Relaxed structures from a DFT study of the aqueous cleavage of the Si-C bond of Si(OH)3-CH2SiH3 (a cluster model of SiC or SiCO) by HF2⁻; 4 further explicit waters

They can include metastable forms and fragments. Learned potentials proposed many of the starting structures.

The reactants' complex (1 C, 2 F, 17 H, 7 O and 2 Si atoms, charge -1, singlet), relaxed in B3LYP-D4 in a continuum of water:
29
pbc="F F F"
O -0.193 1.435 -0.942
Si -0.164 -0.185 -1.241
O -0.254 -1.021 0.184
O 1.239 -0.646 -1.958
C -1.579 -0.581 -2.361
Si -1.873 -2.384 -2.771
F 1.959 2.426 0.345
F 1.675 1.743 2.507
O -2.14 -0.287 1.926
O 2.001 -0.923 1.828
O 3.348 0.108 -0.394
O -0.931 1.819 3.159
H 0.573 1.835 -0.469
H -0.984 -0.766 0.816
H 2.074 -0.421 -1.468
H -2.501 -0.19 -1.894
H -1.446 -0.027 -3.308
H -2.166 -3.169 -1.544
H -3.031 -2.531 -3.693
H -0.686 -2.988 -3.432
H 1.825 2.108 1.427
H -1.746 0.511 2.366
H -2.931 0.038 1.471
H 1.193 -1.039 1.277
H 1.893 -0.027 2.21
H 3.053 1.027 -0.237
H 3.03 -0.359 0.416
H -1.263 2.678 2.857
H 0.026 1.818 2.921

The products' complex (1 C, 2 F, 17 H, 7 O and 2 Si atoms, charge -1, singlet), relaxed in B3LYP-D4 in a continuum of water:
29
pbc="F F F"
O 0.578 1.644 -0.475
Si 0.102 0.706 -1.698
O 0.686 -0.806 -1.718
O -1.524 0.684 -1.857
C 2.619 -0.794 1.243
Si 3.739 0.469 0.442
F 0.74 1.371 -3.023
F -0.877 1.647 1.572
O -2.814 -1.783 -1.689
O -2.867 2.047 -0.03
O -1.017 -0.873 2.185
O -0.637 -2.407 -0.06
H 0.034 1.652 0.382
H 0.261 -1.453 -1.081
H -2.067 1.262 -1.241
H 2.766 -1.787 0.788
H 2.837 -0.872 2.32
H 3.521 1.826 1.01
H 5.168 0.116 0.678
H 3.54 0.543 -1.028
H 1.565 -0.509 1.119
H -2.428 -0.884 -1.805
H -3.664 -1.634 -1.248
H -2.159 1.965 0.672
H -2.956 2.997 -0.199
H -0.984 0.101 1.968
H -1.897 -1.02 2.561
H -1.486 -2.33 -0.551
H -0.777 -1.873 0.762

An intermediate (1 C, 2 F, 17 H, 7 O and 2 Si atoms, charge -1, singlet), relaxed in B3LYP-D4 in a continuum of water:
29
pbc="F F F"
O -1.947 -0.348 -0.077
Si -0.392 0.261 -0.364
O 0.311 -1.356 -0.247
O 0.534 0.775 0.96
C 0.243 0.511 -2.111
Si 2.013 1.099 -2.198
F -1.132 1.917 -0.376
F -0.05 -3.067 -1.869
O 0.126 -2.735 2.162
O -2.565 -2.094 1.933
O -0.258 4.305 -1.291
O 1.331 -0.49 3.243
H -2.623 0.347 -0.066
H -3.091 -2.817 1.559
H 0.362 1.697 1.2
H 0.2 -0.442 -2.664
H -0.378 1.24 -2.655
H 2.188 2.413 -1.52
H 2.943 0.134 -1.555
H 2.457 1.272 -3.609
H -0.846 -2.584 2.205
H 0.271 -1.812 0.628
H 0.524 -2.01 2.696
H 0.857 -0.059 3.97
H 0.1 -2.305 -1.168
H -0.545 3.422 -0.969
H 0.698 4.214 -1.418
H 1.053 0 2.429
H -2.381 -1.489 1.172
